Relaxed structures from a DFT study of CH3C(CH2)OH adsorbed on Ir(211)

They can include metastable forms and reference structures, such as a clean host or a free molecule. Learned potentials proposed many of the starting structures, and made any amorphous part.

A slab (C3H6Ir72O), relaxed in rev-vdW-DF2 with the first 36 atoms held:
82
Lattice="10.5678 0 0 -2.1136 10.3543 0 0 0 25" pbc="T T F"
Ir 9.511 0.863 6
Ir 7.397 2.589 6
Ir 5.284 4.314 6
Ir 3.17 6.04 6
Ir 1.057 7.766 6
Ir -1.057 9.492 6
Ir 3.523 0 6.788
Ir 1.409 1.726 6.788
Ir -0.705 3.451 6.788
Ir 7.75 5.177 6.788
Ir 5.636 6.903 6.788
Ir 3.523 8.629 6.788
Ir 5.988 0.863 7.575
Ir 3.875 2.589 7.575
Ir 1.761 4.314 7.575
Ir -0.352 6.04 7.575
Ir 8.102 7.766 7.575
Ir 5.988 9.492 7.575
Ir 0 0 8.363
Ir 8.454 1.726 8.363
Ir 6.341 3.451 8.363
Ir 4.227 5.177 8.363
Ir 2.114 6.903 8.363
Ir 0 8.629 8.363
Ir 2.466 0.863 9.151
Ir 0.352 2.589 9.151
Ir 8.806 4.314 9.151
Ir 6.693 6.04 9.151
Ir 4.579 7.766 9.151
Ir 2.466 9.492 9.151
Ir 7.045 0 9.938
Ir 4.932 1.726 9.938
Ir 2.818 3.451 9.938
Ir 0.705 5.177 9.938
Ir -1.409 6.903 9.938
Ir 7.045 8.629 9.938
Ir 9.491 0.843 10.712
Ir 7.383 2.57 10.718
Ir 5.27 4.296 10.719
Ir 3.154 6.021 10.718
Ir 1.044 7.743 10.723
Ir -1.072 9.472 10.717
Ir 1.387 1.7 11.455
Ir 9.842 3.43 11.456
Ir 7.734 5.154 11.46
Ir 5.619 6.878 11.454
Ir 3.505 8.602 11.454
Ir 1.392 10.332 11.453
Ir 5.995 0.869 12.254
Ir 3.883 2.596 12.251
Ir 1.758 4.329 12.257
Ir -0.369 6.061 12.29
Ir 8.11 7.765 12.273
Ir 6.011 9.481 12.279
Ir 0.007 0.003 13.127
Ir 8.453 1.718 13.142
Ir 0.005 8.635 13.12
Ir 6.342 3.455 13.155
Ir 4.224 5.177 13.151
Ir 2.117 6.907 13.154
Ir 2.461 0.856 13.775
Ir 0.342 2.569 13.779
Ir 8.803 4.267 13.771
Ir 6.665 6.017 13.767
Ir 4.571 7.753 13.775
Ir 2.452 9.482 13.773
Ir 4.873 1.652 14.503
Ir 2.759 3.381 14.498
Ir 0.668 5.081 14.498
Ir 6.972 8.61 14.53
Ir 4.854 10.291 14.499
Ir 9.122 6.847 14.579
H 8.531 9.77 16.237
H 0.25 9.323 16.328
C -1.381 7.908 16.438
O 8.128 8.898 16.453
C 8.731 6.576 16.67
H 7.673 6.401 16.875
H 0.707 7.695 16.861
C -0.077 8.46 16.931
H -1.148 5.881 17.152
H -0.181 8.775 17.984

A slab (C3H6Ir72O), relaxed in rev-vdW-DF2 with the first 36 atoms held:
82
Lattice="10.5678 0 0 -2.1136 10.3543 0 0 0 25" pbc="T T F"
Ir 9.511 0.863 6
Ir 7.397 2.589 6
Ir 5.284 4.314 6
Ir 3.17 6.04 6
Ir 1.057 7.766 6
Ir -1.057 9.492 6
Ir 3.523 0 6.788
Ir 1.409 1.726 6.788
Ir -0.705 3.451 6.788
Ir 7.75 5.177 6.788
Ir 5.636 6.903 6.788
Ir 3.523 8.629 6.788
Ir 5.988 0.863 7.575
Ir 3.875 2.589 7.575
Ir 1.761 4.314 7.575
Ir -0.352 6.04 7.575
Ir 8.102 7.766 7.575
Ir 5.988 9.492 7.575
Ir 0 0 8.363
Ir 8.454 1.726 8.363
Ir 6.341 3.451 8.363
Ir 4.227 5.177 8.363
Ir 2.114 6.903 8.363
Ir 0 8.629 8.363
Ir 2.466 0.863 9.151
Ir 0.352 2.589 9.151
Ir 8.806 4.314 9.151
Ir 6.693 6.04 9.151
Ir 4.579 7.766 9.151
Ir 2.466 9.492 9.151
Ir 7.045 0 9.938
Ir 4.932 1.726 9.938
Ir 2.818 3.451 9.938
Ir 0.705 5.177 9.938
Ir -1.409 6.903 9.938
Ir 7.045 8.629 9.938
Ir 9.495 0.845 10.719
Ir 7.383 2.567 10.72
Ir 5.269 4.295 10.715
Ir 3.152 6.024 10.717
Ir 1.041 7.747 10.718
Ir -1.071 9.474 10.721
Ir 1.386 1.703 11.456
Ir 9.844 3.425 11.456
Ir 7.728 5.149 11.455
Ir 5.613 6.877 11.456
Ir 3.5 8.606 11.457
Ir 1.39 10.327 11.454
Ir 5.99 0.877 12.267
Ir 3.884 2.601 12.257
Ir 1.775 4.323 12.265
Ir -0.35 6.044 12.256
Ir 8.107 7.773 12.253
Ir 5.992 9.497 12.255
Ir 10.567 0 13.149
Ir 6.341 3.449 13.132
Ir 4.229 5.179 13.126
Ir 2.113 6.899 13.144
Ir 0.002 8.627 13.149
Ir 8.454 1.723 13.151
Ir 2.447 0.835 13.772
Ir 0.334 2.577 13.783
Ir 8.789 4.3 13.777
Ir 6.685 6.029 13.779
Ir 4.566 7.75 13.778
Ir 2.461 9.476 13.782
Ir 4.85 1.659 14.54
Ir 2.755 3.343 14.544
Ir 0.628 5.117 14.501
Ir 9.096 6.829 14.501
Ir 6.984 8.555 14.501
Ir 4.889 10.27 14.5
H 4.676 5.28 15.951
C 4.882 2.743 16.348
H 5.845 3.27 16.411
C 3.704 3.664 16.462
O 3.98 5.019 16.597
H 4.833 1.921 17.084
H 2.336 2.231 17.35
H 1.768 3.928 17.405
C 2.648 3.275 17.479
H 3.08 3.391 18.489

A slab (C3H6Ir72O), relaxed in rev-vdW-DF2 with the first 36 atoms held:
82
Lattice="10.5678 0 0 -2.1136 10.3543 0 0 0 25" pbc="T T F"
Ir 9.511 0.863 6
Ir 7.397 2.589 6
Ir 5.284 4.314 6
Ir 3.17 6.04 6
Ir 1.057 7.766 6
Ir -1.057 9.492 6
Ir 3.523 0 6.788
Ir 1.409 1.726 6.788
Ir -0.705 3.451 6.788
Ir 7.75 5.177 6.788
Ir 5.636 6.903 6.788
Ir 3.523 8.629 6.788
Ir 5.988 0.863 7.575
Ir 3.875 2.589 7.575
Ir 1.761 4.314 7.575
Ir -0.352 6.04 7.575
Ir 8.102 7.766 7.575
Ir 5.988 9.492 7.575
Ir 0 0 8.363
Ir 8.454 1.726 8.363
Ir 6.341 3.451 8.363
Ir 4.227 5.177 8.363
Ir 2.114 6.903 8.363
Ir 0 8.629 8.363
Ir 2.466 0.863 9.151
Ir 0.352 2.589 9.151
Ir 8.806 4.314 9.151
Ir 6.693 6.04 9.151
Ir 4.579 7.766 9.151
Ir 2.466 9.492 9.151
Ir 7.045 0 9.938
Ir 4.932 1.726 9.938
Ir 2.818 3.451 9.938
Ir 0.705 5.177 9.938
Ir -1.409 6.903 9.938
Ir 7.045 8.629 9.938
Ir 9.497 0.845 10.719
Ir 7.381 2.571 10.719
Ir 5.269 4.291 10.718
Ir 3.156 6.021 10.721
Ir 1.039 7.748 10.721
Ir -1.071 9.472 10.716
Ir 1.39 1.702 11.457
Ir 9.844 3.429 11.454
Ir 7.733 5.153 11.454
Ir 5.619 6.875 11.456
Ir 3.505 8.606 11.452
Ir 1.39 10.333 11.452
Ir 5.991 0.875 12.256
Ir 3.858 2.615 12.294
Ir 1.754 4.326 12.274
Ir -0.33 6.026 12.278
Ir 8.116 7.765 12.255
Ir 5.992 9.501 12.251
Ir 6.34 3.454 13.146
Ir 4.23 5.185 13.141
Ir 2.118 6.908 13.124
Ir 8.454 10.345 13.146
Ir 8.454 1.727 13.154
Ir 0.004 8.63 13.15
Ir 2.458 0.834 13.775
Ir 0.331 2.551 13.763
Ir 8.787 4.301 13.775
Ir 6.68 6.026 13.778
Ir 4.57 7.761 13.775
Ir 2.463 9.471 13.774
Ir 4.886 1.633 14.502
Ir 2.798 3.368 14.521
Ir 9.08 6.843 14.496
Ir 6.986 8.553 14.497
Ir 4.873 10.283 14.504
Ir 0.663 5.142 14.588
C 1.319 5.837 16.492
H 2.375 6.119 16.466
C 0.966 4.46 16.604
O 2.114 3.569 16.658
H 1.786 2.661 16.823
H 0.648 6.58 16.929
H -0.552 2.965 16.962
H 9.524 4.63 17.32
C -0.203 3.925 17.375
H 0.074 3.784 18.436

A slab (C3H6Ir72O), relaxed in rev-vdW-DF2 with the first 36 atoms held:
82
Lattice="10.5678 0 0 -2.1136 10.3543 0 0 0 25" pbc="T T F"
Ir 9.511 0.863 6
Ir 7.397 2.589 6
Ir 5.284 4.314 6
Ir 3.17 6.04 6
Ir 1.057 7.766 6
Ir -1.057 9.492 6
Ir 3.523 0 6.788
Ir 1.409 1.726 6.788
Ir -0.705 3.451 6.788
Ir 7.75 5.177 6.788
Ir 5.636 6.903 6.788
Ir 3.523 8.629 6.788
Ir 5.988 0.863 7.575
Ir 3.875 2.589 7.575
Ir 1.761 4.314 7.575
Ir -0.352 6.04 7.575
Ir 8.102 7.766 7.575
Ir 5.988 9.492 7.575
Ir 0 0 8.363
Ir 8.454 1.726 8.363
Ir 6.341 3.451 8.363
Ir 4.227 5.177 8.363
Ir 2.114 6.903 8.363
Ir 0 8.629 8.363
Ir 2.466 0.863 9.151
Ir 0.352 2.589 9.151
Ir 8.806 4.314 9.151
Ir 6.693 6.04 9.151
Ir 4.579 7.766 9.151
Ir 2.466 9.492 9.151
Ir 7.045 0 9.938
Ir 4.932 1.726 9.938
Ir 2.818 3.451 9.938
Ir 0.705 5.177 9.938
Ir -1.409 6.903 9.938
Ir 7.045 8.629 9.938
Ir 9.496 0.841 10.719
Ir 7.387 2.571 10.719
Ir 5.265 4.296 10.716
Ir 3.154 6.019 10.715
Ir 1.042 7.747 10.717
Ir -1.074 9.472 10.719
Ir 1.391 1.701 11.454
Ir 9.846 3.426 11.456
Ir 7.728 5.152 11.454
Ir 5.615 6.881 11.452
Ir 3.502 8.605 11.456
Ir 1.39 10.329 11.458
Ir 5.996 0.874 12.261
Ir 3.899 2.577 12.283
Ir 1.775 4.312 12.258
Ir -0.348 6.05 12.252
Ir 8.101 7.78 12.259
Ir 5.97 9.516 12.287
Ir 0.004 0.006 13.148
Ir 8.459 1.738 13.15
Ir 6.338 3.456 13.117
Ir 4.23 5.179 13.148
Ir 2.111 6.896 13.15
Ir -0.004 8.628 13.152
Ir 2.446 0.848 13.776
Ir 0.341 2.578 13.779
Ir 8.804 4.312 13.774
Ir 6.686 6.028 13.775
Ir 4.564 7.728 13.769
Ir 2.438 9.449 13.765
Ir 2.749 3.389 14.499
Ir 0.651 5.106 14.499
Ir 9.097 6.834 14.502
Ir 6.984 8.546 14.5
Ir 4.916 10.261 14.541
Ir 4.868 1.68 14.573
H 7.383 2.72 15.837
C 5.804 0.764 16.304
H 6.9 0.399 16.42
O 6.745 3.018 16.527
C 5.658 2.189 16.563
H 5.113 0.077 16.798
H 4.335 3.72 17.272
C 4.636 2.696 17.54
H 3.75 2.051 17.561
H 5.085 2.727 18.548

A slab (C3H6Ir72O), relaxed in rev-vdW-DF2 with the first 36 atoms held:
82
Lattice="10.5678 0 0 -2.1136 10.3543 0 0 0 25" pbc="T T F"
Ir 9.511 0.863 6
Ir 7.397 2.589 6
Ir 5.284 4.314 6
Ir 3.17 6.04 6
Ir 1.057 7.766 6
Ir -1.057 9.492 6
Ir 3.523 0 6.788
Ir 1.409 1.726 6.788
Ir -0.705 3.451 6.788
Ir 7.75 5.177 6.788
Ir 5.636 6.903 6.788
Ir 3.523 8.629 6.788
Ir 5.988 0.863 7.575
Ir 3.875 2.589 7.575
Ir 1.761 4.314 7.575
Ir -0.352 6.04 7.575
Ir 8.102 7.766 7.575
Ir 5.988 9.492 7.575
Ir 0 0 8.363
Ir 8.454 1.726 8.363
Ir 6.341 3.451 8.363
Ir 4.227 5.177 8.363
Ir 2.114 6.903 8.363
Ir 0 8.629 8.363
Ir 2.466 0.863 9.151
Ir 0.352 2.589 9.151
Ir 8.806 4.314 9.151
Ir 6.693 6.04 9.151
Ir 4.579 7.766 9.151
Ir 2.466 9.492 9.151
Ir 7.045 0 9.938
Ir 4.932 1.726 9.938
Ir 2.818 3.451 9.938
Ir 0.705 5.177 9.938
Ir -1.409 6.903 9.938
Ir 7.045 8.629 9.938
Ir 9.497 0.845 10.719
Ir 7.383 2.572 10.721
Ir 5.268 4.296 10.719
Ir 3.157 6.019 10.716
Ir 1.039 7.746 10.717
Ir -1.075 9.475 10.72
Ir 9.848 3.426 11.45
Ir 1.385 1.702 11.456
Ir 7.727 5.154 11.46
Ir 5.618 6.878 11.452
Ir 3.499 8.601 11.453
Ir 1.387 10.331 11.454
Ir 5.993 0.87 12.251
Ir 3.875 2.594 12.255
Ir 1.765 4.327 12.26
Ir -0.352 6.053 12.274
Ir 8.12 7.764 12.277
Ir 5.993 9.496 12.251
Ir 8.454 1.725 13.148
Ir 4.22 5.175 13.146
Ir 2.114 6.9 13.126
Ir 0.005 8.634 13.13
Ir 6.34 3.453 13.153
Ir 8.452 10.353 13.152
Ir 2.454 0.845 13.774
Ir 0.343 2.574 13.782
Ir 8.787 4.282 13.773
Ir 6.659 6.031 13.777
Ir 4.561 7.75 13.775
Ir 2.457 9.482 13.772
Ir 4.869 1.651 14.501
Ir 2.771 3.368 14.499
Ir 0.639 5.096 14.539
Ir 6.956 8.581 14.496
Ir 4.868 10.281 14.499
Ir 9.119 6.841 14.552
C 0.77 6.152 16.36
H 1.714 6.714 16.363
C -0.412 7.053 16.401
H 0.515 8.98 16.378
H 9.048 5.47 16.819
H -1.21 9.016 16.831
O 8.96 6.448 16.885
C -0.273 8.451 16.932
H 0.77 5.405 17.174
H 0.012 8.409 17.999
